Relaxed surfaces of KC3ON4H (C2/c)

Miller indices refer to the conventional cell with roughly a = 16.6 Å, b = 3.6 Å, c = 30.9 Å, beta = 91.0°. A slab's termination, or an adsorbate's site, needn't be the most stable one. Unless it was free, the lattice is the bulk crystal's, which may come from another functional.

A (001) slab (24 C, 8 H, 8 K, 32 N and 8 O atoms), relaxed in r2SCAN:
80
Lattice="3.6373 0 0 -1.8186 8.305 0 0 0 45.8862" pbc="T T F"
O -0.419 6.488 7.948
H 2.124 0.49 8.556
C 0.148 6.79 8.997
K 2.288 3.977 9.183
N 0.502 8.105 9.263
N 0.435 5.878 9.96
C 2.925 0.199 10.433
N 3.232 1.497 10.467
C 0.972 6.308 11.106
N 0.419 3.429 11.25
N 1.344 7.593 11.368
C 0.051 2.149 11.561
C 0.808 4.226 12.235
N 1.172 5.507 12.18
N 0.09 1.624 12.804
N 0.882 3.712 13.509
K -0.633 7.387 13.605
C 0.529 2.411 13.804
H 1.15 4.372 14.234
O 0.626 2.019 14.991
O 1.182 6.244 15.433
H 0.676 3.9 16.216
C 1.298 5.865 16.621
K 2.47 0.913 16.85
N 0.958 4.563 16.932
N 1.745 6.666 17.607
C 1.055 4.063 18.211
N 0.703 2.781 18.292
C 1.811 6.147 18.851
N 0.514 0.709 19.09
N 1.46 4.866 19.177
C 0.866 1.991 19.378
N -1.362 6.794 19.939
C -1.074 8.088 20.009
N 1.329 2.411 20.572
N 1.316 0.156 21.207
K -0.443 4.519 21.256
C 1.551 1.475 21.52
H -0.288 7.729 21.889
O 1.971 1.771 22.661
O 0.152 6.269 23.225
H 1.53 0.31 23.997
C -0.267 6.565 24.366
K 1.375 3.521 24.631
N -0.502 7.884 24.68
N -0.49 5.628 25.315
N 0.456 1.245 25.948
C -1.074 8.257 25.877
C -0.953 6.049 26.509
N -0.359 3.174 26.709
N -1.305 7.331 26.796
C -0.007 1.893 27.035
N -1.115 5.259 27.595
C -0.764 3.977 27.675
N -0.074 1.374 28.279
N 2.777 3.477 28.954
K 0.652 7.127 29.036
C 3.117 2.174 29.265
H 2.494 4.14 29.671
O 3.001 1.796 30.453
O -1.193 6.021 30.895
H -0.668 3.668 31.652
C 2.348 5.629 32.083
K 1.185 0.652 32.282
N -0.937 4.328 32.377
N 1.909 6.415 33.082
N 2.991 2.532 33.706
C 2.627 3.814 33.652
C 1.87 5.891 34.325
N 3.162 0.447 34.519
N 2.237 4.611 34.636
C 2.791 1.732 34.78
N 1.413 6.543 35.42
C 1.106 7.841 35.453
N 2.254 2.162 35.926
N 0.502 8.24 36.624
K 0.47 4.062 36.703
C 1.967 1.25 36.889
H 0.305 7.55 37.33
O 1.4 1.551 37.938

A (110) slab (72 C, 24 H, 24 K, 96 N and 24 O atoms), relaxed in r2SCAN with the first 94 atoms held:
240
Lattice="8.5018 0 0 -0.5182 30.8954 0 0 0 27.294" pbc="T T F"
O 6.67 23.464 11.333
N 3.349 3.078 11.373
H 4.422 0.994 11.613
C 4.237 27.915 11.748
N 3.738 29.198 11.725
C 6.869 24.603 11.811
N 5.906 25.551 11.83
N 2.856 5.357 11.911
C 1.893 6.305 11.93
N 5.023 1.71 12.016
C 4.525 2.993 11.993
H 8.005 22.12 12.073
O 1.89 22.893 12.146
H 4.339 29.915 12.128
K 3.923 9.42 12.206
K 7.595 13.822 12.294
H 0.365 24.234 12.27
N -0.395 24.916 12.324
O 2.091 7.444 12.408
N 0.173 21.436 12.436
C 6.217 26.744 12.377
N 5.412 27.83 12.368
C 1.511 21.751 12.489
O 6.611 0.204 12.595
C 6.223 1.396 12.623
N 5.229 3.958 12.554
K 1.151 1.635 12.7
C -0.313 20.237 12.911
N 6.864 20.165 12.917
N 2.379 20.801 12.903
C -0.154 26.111 12.967
N 7.393 27.029 12.997
K 3.466 24.864 13.109
N 6.917 2.381 13.224
C 6.402 3.628 13.175
C 6.132 19.075 13.224
N 0.543 19.317 13.33
N 4.807 19.403 13.3
C 1.87 19.606 13.26
N 6.623 17.828 13.386
H 4.299 14.462 13.497
O 1.898 15.248 13.48
C 3.934 18.435 13.508
N 1.047 26.181 13.527
N 3.586 13.744 13.607
C 5.742 16.84 13.634
N 2.607 18.518 13.581
N 5.377 12.378 13.713
C 2.241 14.055 13.66
N 4.398 17.152 13.687
N 6.937 4.714 13.767
C 4.05 12.46 13.786
O 6.085 15.648 13.814
H 3.685 16.434 13.797
N 1.361 13.067 13.908
C 6.113 11.29 14.034
N 3.177 11.492 13.994
N 7.44 11.578 13.964
C 1.851 11.82 14.07
C 1.581 27.267 14.119
N 1.066 28.514 14.07
K 4.517 6.031 14.185
N 0.59 3.866 14.297
C 8.138 4.784 14.327
N 5.604 10.094 14.391
N 1.12 10.73 14.377
C 8.297 10.658 14.384
K 6.833 29.261 14.594
N 2.754 26.937 14.74
C 1.761 29.499 14.671
O 1.373 30.691 14.699
C 6.472 9.145 14.805
N 2.571 3.065 14.926
C 1.766 4.152 14.917
N 7.811 9.459 14.858
O 5.892 23.451 14.886
N 8.379 5.98 14.97
H 7.618 6.661 15.024
K 0.388 17.074 15
O 6.094 8.003 15.148
K 4.06 21.475 15.088
H 3.644 0.981 15.166
H -0.022 8.776 15.221
C 3.459 27.902 15.301
N 2.96 29.185 15.278
C 6.091 24.59 15.364
N 5.128 25.538 15.384
C 3.747 2.98 15.546
N 2.078 5.344 15.464
C 1.115 6.292 15.483
N 4.245 1.697 15.569
H 3.561 29.901 15.681
N 4.634 27.817 15.921
O 1.313 7.431 15.961
O 7.526 23.422 7.739
H 5.836 0.661 7.935
K 5.518 21.634 7.99
N 4.232 2.589 8.074
C 7.684 24.538 8.241
N 6.213 1.458 8.423
H 0.254 22.178 8.408
N 6.651 25.446 8.393
C 5.418 2.621 8.535
O 2.625 22.97 8.522
H 1.198 24.279 8.609
N 0.415 24.942 8.699
N 0.917 21.496 8.783
C 2.246 21.819 8.864
K -0.108 13.918 9.044
C 6.987 26.508 9.047
N 6.007 3.702 9.14
O 7.916 0.162 9.157
C 7.347 1.276 9.184
K 1.949 1.653 9.216
N 7.596 20.234 9.257
C 0.422 20.314 9.305
N 3.114 20.882 9.287
C 0.65 26.106 9.409
C 6.858 19.155 9.607
K 4.245 24.848 9.6
N -0.428 26.939 9.583
N 5.531 19.485 9.65
C 2.597 19.695 9.699
C 7.18 3.501 9.763
N 7.345 17.92 9.83
N 1.269 19.432 9.802
N 7.824 2.313 9.887
C 4.657 18.532 9.941
N 1.858 26.234 9.875
H 5.064 14.482 10.042
N 4.364 13.749 10.124
O 2.672 15.249 10.05
C 6.461 16.939 10.089
N 3.338 18.631 10.059
N 6.157 12.383 10.199
C 3.021 14.057 10.181
N 5.121 17.254 10.162
N 7.666 4.645 10.337
C 4.828 12.459 10.281
O 6.804 15.741 10.259
H 4.406 16.535 10.279
N 8.218 11.555 10.383
N 2.138 13.052 10.364
K 5.343 5.986 10.503
C 6.885 11.28 10.505
N 3.962 11.489 10.482
C 2.637 11.803 10.532
C 2.377 27.302 10.55
N 1.834 28.519 10.539
N 1.369 3.877 10.761
C 0.385 4.772 10.818
C 0.574 10.643 10.821
N 1.898 10.714 10.821
N 6.374 10.108 10.907
K 7.72 29.333 11.079
N 3.537 26.951 11.161
C 2.524 29.51 11.153
O 2.117 30.687 11.207
C 7.241 9.148 11.286
N 0.085 9.451 11.31
K 1.193 17.134 11.311
C 2.54 4.163 11.364
N 0.646 5.987 11.436
H 8.382 6.659 11.529
O 6.869 8.002 11.628
K 4.811 21.475 11.576
H 0.754 8.774 11.683
H 7.229 22.121 15.611
K 3.173 9.421 15.718
O 1.114 22.893 15.666
H -0.398 24.237 15.765
N 7.337 24.908 15.858
C 5.444 26.732 15.93
K 6.791 13.762 15.983
N 7.899 21.444 15.984
C 0.742 21.747 16.008
O 5.866 0.209 16.087
C 5.46 1.385 16.141
N 4.446 3.944 16.133
K 0.264 1.562 16.215
N 1.61 20.787 16.387
N 6.085 20.181 16.473
C 7.41 20.252 16.473
C 7.598 26.123 16.476
N 6.615 27.018 16.533
C 5.607 3.593 16.744
N 6.149 2.376 16.755
C 5.347 19.092 16.762
N 4.022 19.406 16.812
C 1.098 19.615 16.789
K 2.64 24.909 16.791
N 5.845 17.843 16.93
N -0.234 19.34 16.911
H 3.578 14.36 17.015
O 1.18 15.154 17.035
C 3.156 18.436 17.014
N 0.318 26.25 16.957
N 2.863 13.642 17.132
C 4.962 16.839 17.113
N 1.826 18.513 17.095
N 4.646 12.265 17.235
C 1.523 13.957 17.205
O 5.311 15.646 17.244
N 3.62 17.147 17.17
H 2.919 16.414 17.252
N 6.126 4.661 17.419
C 3.327 12.363 17.353
N 0.16 28.583 17.407
N 6.715 11.463 17.492
N 0.639 12.975 17.464
C 0.803 27.395 17.531
C 5.387 11.2 17.595
N 2.452 11.41 17.644
N 8.411 3.957 17.711
K 3.738 6.048 17.694
C 1.125 11.741 17.687
C 7.334 4.79 17.885
N 4.87 10.014 18.007
C 7.562 10.581 17.989
N 0.388 10.661 18.037
K 6.034 29.242 18.078
C 0.637 29.62 18.11
O 0.068 30.734 18.137
C 0.996 4.387 18.247
K 8.092 16.978 18.25
N 1.977 27.194 18.154
C 5.738 9.076 18.43
N 7.067 9.399 18.511
N 7.568 5.953 18.595
H 6.786 6.617 18.685
O 5.358 7.925 18.772
C 2.565 28.274 18.759
N 1.332 5.449 18.901
H 7.73 8.718 18.886
N 1.771 29.437 18.871
C 0.3 6.358 19.053
N 3.751 28.307 19.22
K 2.465 9.261 19.304
H 2.147 30.234 19.359
O 0.458 7.474 19.555

A (31-2) slab (96 C, 32 H, 32 K, 128 N and 32 O atoms), relaxed in r2SCAN with the first 124 atoms held:
320
Lattice="9.9368 0 0 -4.4376 31.4328 0 0 0 27.6093" pbc="T T F"
N 6.851 11.918 11.551
N 6.565 21.975 11.722
C 6.179 1.601 11.803
C 1.201 4.418 11.824
K 4.034 6.316 11.767
N 4.7 20.691 11.766
O -1.663 23.467 11.787
C 6.152 3.902 11.953
C 0.11 14.515 11.968
K -2.096 17.594 11.98
C 3.906 19.626 11.994
O 6.55 0.452 12.137
K 2.195 9.818 12.095
N -0.802 13.531 12.072
N -2.939 26.884 12.141
N 1.298 5.705 12.211
H 1.412 16.971 12.155
N 2.118 17.704 12.171
C 5.94 20.848 12.212
C -2.14 22.381 12.182
N -3.112 29.273 12.208
N 1.948 3.404 12.319
N 1.554 28.588 12.302
N 6.615 2.72 12.413
C 5.642 9.612 12.439
C 7.499 11.145 12.409
N 2.204 26.288 12.41
O 1.389 0.108 12.484
N 6.442 5.108 12.481
N 1.384 14.289 12.451
H 2.09 15.022 12.466
N 4.305 18.462 12.55
K 1.307 22.175 12.526
C -0.404 12.366 12.627
K 5.598 14.399 12.641
O 3.093 24.201 12.614
C 3.392 17.477 12.653
C -2.65 28.09 12.668
O 5.165 8.526 12.835
C 2.301 27.575 12.797
C -2.677 30.391 12.819
N 6.874 10.018 12.899
N -1.198 11.302 12.855
C 3.11 25.416 12.908
K -0.532 25.677 12.855
K 9.356 2.075 13.034
C 1.752 13.09 13.019
N -1.478 21.578 13.045
N 0.861 12.118 13.084
N 6.588 20.074 13.07
O 3.647 16.36 13.162
H 2.862 1.47 13.307
C 2.824 3.507 13.317
C 7.363 5.355 13.403
N 3.017 13.084 13.434
C -2.084 20.433 13.418
H 6.631 7.287 13.508
H 7.368 9.455 13.595
N -1.777 27.952 13.712
N 3.178 28.042 13.726
N 3.28 2.284 13.753
N 4.082 25.895 13.756
N 8.264 4.51 13.884
N 3.283 4.6 13.897
N 7.36 6.657 13.853
N -1.774 30.269 13.856
H 4.074 23.098 14.014
H 4.811 25.266 14.101
C 3.589 12.12 14.191
N -1.512 19.469 14.176
C 4.079 27.198 14.206
C -1.319 29.045 14.293
H -1.356 31.082 14.302
O -2.142 16.193 14.447
N 4.853 12.478 14.539
N 0.644 20.434 14.525
N 2.984 10.975 14.564
C -0.247 19.462 14.591
K 2.086 30.478 14.576
C 8.332 7.136 14.701
N 4.568 22.534 14.71
C 4.182 2.161 14.791
C 9.14 4.977 14.812
K 2.037 6.876 14.755
N 2.703 21.251 14.754
O 6.277 24.027 14.775
C 4.155 4.462 14.941
O 8.349 8.352 14.995
C -1.887 15.075 14.956
K 5.844 18.154 14.968
C 1.909 20.186 14.982
O 4.553 1.011 15.125
K 0.198 10.378 15.083
N 7.137 14.091 15.06
H -0.585 17.531 15.143
N 5 27.444 15.129
N -0.699 6.265 15.199
N 0.121 18.264 15.159
C 3.943 21.408 15.2
C 5.8 22.94 15.17
N 4.827 29.833 15.196
N -0.049 3.964 15.307
N -0.443 29.148 15.29
N 4.618 3.28 15.401
C 3.645 10.172 15.427
C 5.502 11.705 15.397
N -0.613 14.849 15.439
N 0.207 26.847 15.398
O 9.329 0.668 15.472
N 4.445 5.668 15.468
H 0.093 15.582 15.454
N 2.307 19.022 15.538
K -0.69 22.735 15.514
C 7.536 12.926 15.615
K 3.601 14.959 15.629
C 1.395 18.037 15.641
C 5.29 28.65 15.656
O 3.168 9.086 15.823
N 6.741 11.861 15.843
K -2.529 26.236 15.843
C 0.304 28.135 15.785
C 5.263 30.951 15.806
N 4.877 10.578 15.887
N 4.591 20.634 16.058
N 1.693 27.967 7.699
N 9.128 2.714 7.899
H 0.895 28.573 7.853
N 3.62 5.067 8.101
N 6.879 10.403 8.128
C 7.588 11.465 8.098
H -1.84 22.043 8.158
K 6.289 5.72 8.431
N -1.19 11.845 8.439
N 2.451 18.585 8.435
C 2.677 27.961 8.395
N 4.676 19.325 8.469
N -1.127 24.631 8.47
C 8.919 3.611 8.616
H -0.269 23.582 8.554
C 3.801 4.078 8.702
C 7.595 9.328 8.673
C 3.689 18.39 8.666
N 6.757 20.113 8.687
K -3.721 29.494 8.672
O 0.72 7.568 8.824
O 7.081 8.222 8.832
K 4.342 9.582 8.845
N -1.34 21.43 8.787
O 0.475 22.825 8.826
C -1.236 25.759 8.796
K 0.139 17.242 8.948
C 5.905 19.052 8.895
O 2.358 30.938 8.933
N -1.044 9.589 9.032
C -0.426 10.823 8.998
O 1.855 15.362 9.006
N -1.499 26.98 8.975
N 3.758 27.965 8.972
H -0.417 8.777 9.192
N 1.182 13.191 9.226
N 4.115 17.156 9.201
C -2.003 20.258 9.21
C -0.114 21.738 9.249
N 4.02 2.926 9.278
N 8.641 4.686 9.325
C 2.105 14.18 9.276
H 3.39 16.443 9.277
K 3.351 21.442 9.299
C 3.485 31.179 9.28
C 1.769 7.71 9.41
N 4.203 25.725 9.425
N -1.176 29.142 9.361
N 0.776 10.87 9.481
C 1.594 11.966 9.535
N 6.329 17.883 9.462
C 5.395 16.93 9.617
N 3.393 13.854 9.656
H 4.116 14.574 9.749
C 4.432 26.999 9.71
C -0.823 27.902 9.697
N 4.603 31.374 9.658
K 1.359 1.638 9.766
K 7.668 14.034 9.835
O 4.935 23.603 9.85
K 1.597 25.137 9.935
O -0.988 31.339 9.855
N 2.786 7.863 10.003
N 2.841 11.619 9.973
C 5.042 24.821 10.015
C 3.744 12.594 10.059
O 5.658 15.807 10.15
N -1.337 19.479 10.074
N 0.535 20.981 10.098
C -0.659 30.165 10.061
H 4.832 0.91 10.33
C 4.87 2.935 10.309
C -0.52 4.903 10.381
N 5.01 12.533 10.464
C -0.101 19.833 10.474
H 8.682 6.808 10.569
N 0.102 27.544 10.642
N 5.286 27.524 10.59
N 5.27 1.724 10.777
N 6.04 25.326 10.822
N 0.331 3.999 10.869
N 5.335 4.044 10.873
N -0.639 6.125 10.988
H 6.045 22.544 11.049
N 0.252 29.855 11.041
C 5.586 11.559 11.204
H -3.206 24.684 11.22
C 6.11 26.646 11.198
N 0.466 18.906 11.255
C 0.651 28.574 11.322
O -0.159 15.633 11.471
H 0.798 30.594 11.495
N 4.982 10.414 11.566
C 1.749 18.909 11.636
N 2.631 19.884 11.569
C 0.344 6.581 11.853
K 4.216 30.002 11.962
O 0.309 7.75 12.274
O 1.212 24.793 15.425
K 7.226 2.552 15.647
C 1.155 25.98 15.812
N -1.125 12.667 16.037
C -0.243 13.642 15.971
H 0.703 1.96 16.121
O 1.658 16.921 16.144
N 6.453 22.144 16.052
C 0.854 3.98 16.287
N 1.041 13.646 16.347
C 5.333 5.907 16.411
H 4.712 7.869 16.388
C 5.847 21.005 16.424
N 1.25 2.699 16.572
H 5.398 10.009 16.56
N 2.112 26.442 16.691
N -3.834 28.509 16.739
N 5.403 7.227 16.786
N 1.151 28.565 16.755
N -3.765 30.829 16.833
H 2.147 23.536 16.927
N 1.405 5.01 16.966
N 6.156 5.029 17.019
C 1.61 12.725 17.135
H 2.783 25.781 17.075
N 6.409 20.053 17.209
H 1.105 0.211 17.283
C 1.995 27.673 17.271
C -3.371 29.619 17.307
N 0.975 11.579 17.518
N 2.846 13.084 17.53
N -1.329 20.952 17.531
C 2.161 2.39 17.553
C 6.402 7.733 17.591
O 5.728 16.831 17.582
C -2.246 19.991 17.565
N 0.794 21.653 17.622
N 2.633 22.978 17.635
N -1.178 24.696 17.614
K -0.088 7.423 17.674
O 2.485 1.216 17.763
O 6.509 8.951 17.756
O 4.257 24.567 17.763
N 6.839 1.189 17.946
C 2.33 4.653 17.91
C 7.011 5.555 17.898
K 3.713 18.7 17.887
C -0.051 20.607 17.856
K 0.13 30.927 17.85
H 7.324 18.038 17.997
N -1.882 18.756 18.026
C 6.008 15.691 18.064
C 1.961 21.872 18.12
N 2.682 3.414 18.248
N 7.241 6.83 18.181
N 5.09 14.717 18.191
C 3.783 23.503 18.164
C 7.957 1.383 18.324
K 8.085 11.122 18.309
N 0.37 19.41 18.253
C -0.202 24.772 18.301
N 2.762 27.91 18.331
N -2.531 29.627 18.344
C 1.628 10.827 18.368
C 3.514 12.312 18.399
H -1.923 16.184 18.408
C -0.574 18.439 18.357
N 7.298 15.462 18.46
N 7.685 4.59 18.638
N 3.008 5.577 18.63
K 1.373 15.358 18.614
O 9.084 1.622 18.673
C 5.533 13.536 18.714
O -0.325 17.28 18.71
K -2.798 23.003 18.703
C 2.749 6.799 18.803
O 1.044 9.74 18.795
N 2.855 11.14 18.826
N 4.692 12.465 18.917
C 7.748 14.21 18.929
C -2.335 28.476 18.932
K 5.227 3.057 18.953
O 0.791 24.827 18.974
K 5.136 26.788 19.028
C 2.468 28.991 19.024
N 2.645 7.929 19.124
H 1.789 8.979 19.055
N 6.773 13.259 19.107
N -0.945 14.019 19.126
N 2.624 21.156 19.113
C 8.766 4.593 19.214
N 4.394 22.751 19.171
H 3.356 10.53 19.458
C 3.716 21.703 19.458
N -2.182 27.487 19.541
N 2.235 29.894 19.724
H 0.609 3.978 19.757
N -0.185 4.588 19.908

A (001) slab (24 C, 8 H, 8 K, 32 N and 8 O atoms), relaxed in r2SCAN:
80
Lattice="3.6373 0 0 -1.8186 8.305 0 0 0 46.0539" pbc="T T F"
O 1.643 6.812 7.801
H 1.078 4.471 8.44
C 1.764 6.354 8.935
K 2.345 0.807 9.247
N 1.42 5.031 9.205
N -1.427 7.098 9.98
N 1.032 3.219 10.53
C 1.389 4.509 10.48
C 2.085 6.591 11.213
N 0.67 1.177 11.413
N 1.678 5.315 11.493
C 1.082 2.456 11.652
N -1.231 7.274 12.333
C 0.867 0.27 12.37
N 1.519 2.899 12.848
N 1.391 0.677 13.576
K -0.215 5.004 13.585
C 1.65 2 13.847
H -0.241 8.263 14.28
O 2.014 2.334 14.998
O 0.166 6.802 15.595
H 1.543 0.843 16.369
C -0.255 7.097 16.734
N 1.328 0.111 17.049
K 1.39 4.051 16.994
N -0.48 6.16 17.682
C 0.754 0.484 18.246
N 0.467 1.777 18.317
C -0.945 6.58 18.875
N -0.352 3.705 19.076
N -1.299 7.861 19.162
C 0.001 2.424 19.404
C -0.755 4.509 20.042
N -1.108 5.79 19.96
N -0.069 1.906 20.648
N -0.847 4.012 21.322
K 0.657 7.654 21.398
C -0.513 2.709 21.634
H 2.519 4.682 22.039
O 3.006 2.331 22.823
O -1.188 6.504 23.231
H -0.7 4.154 24.015
C -1.306 6.126 24.42
K 1.162 1.181 24.656
N -0.971 4.823 24.732
N 1.887 6.929 25.406
C 2.573 4.327 26.012
N 2.927 3.045 26.093
C 1.818 6.411 26.65
N 3.118 0.974 26.892
N 2.171 5.131 26.978
C 2.764 2.255 27.179
N 1.351 7.058 27.737
C 2.883 0.047 27.808
N 2.299 2.676 28.372
N 2.309 0.419 29.005
K 0.428 4.785 29.06
C 2.074 1.739 29.32
H 0.276 7.992 29.685
O 1.652 2.034 30.459
O -0.195 6.501 31.056
H 2.06 0.572 31.774
C 0.169 6.835 32.207
K 2.034 3.831 32.469
N 0.428 8.158 32.478
N 0.3 5.937 33.205
C 2.77 0.26 33.684
N 3.049 1.562 33.721
C 0.737 6.379 34.402
N 0.141 3.52 34.561
N 1.149 7.659 34.641
C -0.266 2.245 34.841
N 0.786 5.616 35.524
C 0.43 4.327 35.574
N 3.246 1.737 36.074
N 0.399 3.804 36.849
K -0.527 8.028 36.807
C 0.054 2.481 37.119
H 0.741 4.364 37.614
O 0.176 2.023 38.252

A (203) slab (48 C, 16 H, 16 K, 64 N and 16 O atoms), relaxed in r2SCAN with the first 58 atoms held:
160
Lattice="3.6373 0 0 -1.8186 40.0248 0 0 0 28.1077" pbc="T T F"
K -0.462 22.404 11.765
C -1.301 32.095 11.852
N -1.311 37.34 11.994
C -1.533 38.668 12.115
N 0.856 8.394 12.244
N 0.435 16.69 12.22
C -1.043 34.467 12.223
K 2.46 12.766 12.306
O -1.195 30.937 12.32
O 0.624 10.62 12.582
K 0.641 28.791 12.596
C 0.775 7.091 12.679
N 2.254 24.868 12.683
N -0.963 33.164 12.659
C 0.286 2.89 12.787
N 0.508 4.217 12.908
C 0.518 9.463 13.051
K 1.356 19.154 13.138
C -0.848 36.686 13.078
N -0.689 35.345 13.159
N -1.297 39.264 13.333
C -0.025 16.262 13.412
H 0.308 0.231 13.464
H -0.701 33.037 13.634
O 3.503 2.197 13.741
C -1.094 25.634 13.726
N -0.083 14.972 13.807
N 0.382 6.857 13.917
N 2.314 26.932 13.858
N -0.382 17.328 14.191
N -0.495 37.278 14.25
N 0.083 9.213 14.301
O 0.134 21.988 14.367
C -0.725 38.576 14.381
H -1.118 31.173 14.474
H -0.308 23.955 14.644
C 0.025 7.924 14.696
N -0.522 24.946 14.775
N -1.13 28.865 14.948
K 2.281 5.031 14.97
C -0.97 27.524 15.03
C -0.518 14.723 15.057
N -0.508 19.968 15.199
C -0.286 21.296 15.32
C -0.775 17.094 15.429
N -0.856 31.047 15.449
N -0.435 39.342 15.425
O 3.014 13.565 15.526
K 1.177 35.419 15.512
K 1.177 11.419 15.801
O -0.624 33.273 15.787
N 3.202 7.495 15.888
N 2.782 15.791 15.864
C -0.775 29.743 15.884
C -0.286 25.542 15.993
N -0.508 26.87 16.114
K 0.462 1.781 16.343
C -0.518 32.115 16.256
N 2.362 3.162 7.388
N 1.279 31.993 7.421
O 2.192 16.366 8.043
C 1.435 32.909 8.129
N 1.011 11.01 8.246
H 0.888 26.614 8.194
C 1.812 2.859 8.372
H 2.442 17.303 8.363
N 0.369 24.28 8.487
O 1.02 8.626 8.681
K 3.105 0.424 8.841
C 0.692 9.806 8.83
N 1.239 14.464 8.841
C -0.006 23.06 8.791
N 1.631 33.944 8.913
C 1.563 15.736 8.982
N -0.428 22.001 9.03
K -0.243 30.318 9.026
N 1.203 26.298 9.098
K 2.788 6.716 9.248
C 0.349 11.56 9.296
N 2.788 18.601 9.301
N 1.278 2.255 9.416
C 0.961 24.977 9.423
O 1.711 28.419 9.709
N -0.187 10.334 9.845
C 0.622 13.922 9.897
N 0.185 12.648 9.99
C 1.686 27.196 10.01
N 1.273 16.444 10.11
H 1.552 17.43 10.118
K 0.473 36.411 10.058
C 1.945 33.622 10.181
C -0.627 19.248 10.259
C 1.028 2.988 10.521
N 1.235 4.278 10.604
N 1.95 32.337 10.59
N 1.306 24.54 10.65
H 0.105 10.223 10.817
N -1.4 34.697 10.966
N 0.345 14.579 11.074
O 1.712 39.359 11.13
C 0.672 15.855 11.184
N 2.101 26.735 11.2
H 1.197 8.579 11.308
O -0.413 19.88 11.285
H 0.36 1.274 11.486
C 1.872 25.428 11.484
N 0.523 2.277 11.571
N 1.096 6.211 11.714
C 0.928 4.884 11.802
C 2.709 19.301 16.305
N 2.541 17.974 16.394
N -0.523 21.908 16.537
H -0.36 22.912 16.621
C -0.053 38.782 16.624
O 0.413 4.305 16.823
H 2.44 15.606 16.8
C 2.966 8.33 16.924
N -0.282 37.475 16.908
N -0.345 9.607 17.034
O 0.106 24.851 16.977
N -0.419 29.513 17.142
H -0.105 13.962 17.291
N 2.402 19.907 17.504
N -0.131 31.873 17.517
N 0.513 39.67 17.457
C 2.609 21.197 17.587
C 0.627 4.938 17.849
C -0.126 30.588 17.927
H 2.085 6.755 17.989
N 2.365 7.742 17.998
K 1.346 27.799 18.049
N -0.185 11.537 18.118
C 0.132 37.014 18.098
C 3.016 10.264 18.211
N 0.187 13.851 18.263
O 0.108 35.791 18.399
N 2.359 21.93 18.692
C 0.857 39.233 18.685
N 0.85 5.584 18.806
C -0.349 12.625 18.811
K 0.849 17.469 18.859
N 0.616 37.912 19.009
N 0.428 2.184 19.078
C 2.074 8.449 19.126
K 2.061 33.892 19.082
N 0.188 30.267 19.195
C 0.006 1.125 19.316
N 2.398 9.721 19.267
C 2.945 14.38 19.278
K 0.532 23.761 19.267
O 2.617 15.559 19.427
N 1.449 39.93 19.621
H 1.196 6.882 19.744
C 1.825 21.327 19.736
N 2.626 13.175 19.862
H 0.931 37.596 19.914
C 0.384 31.301 19.978
O 1.445 7.819 20.065
N 1.275 21.023 20.72
N 0.539 32.217 20.687
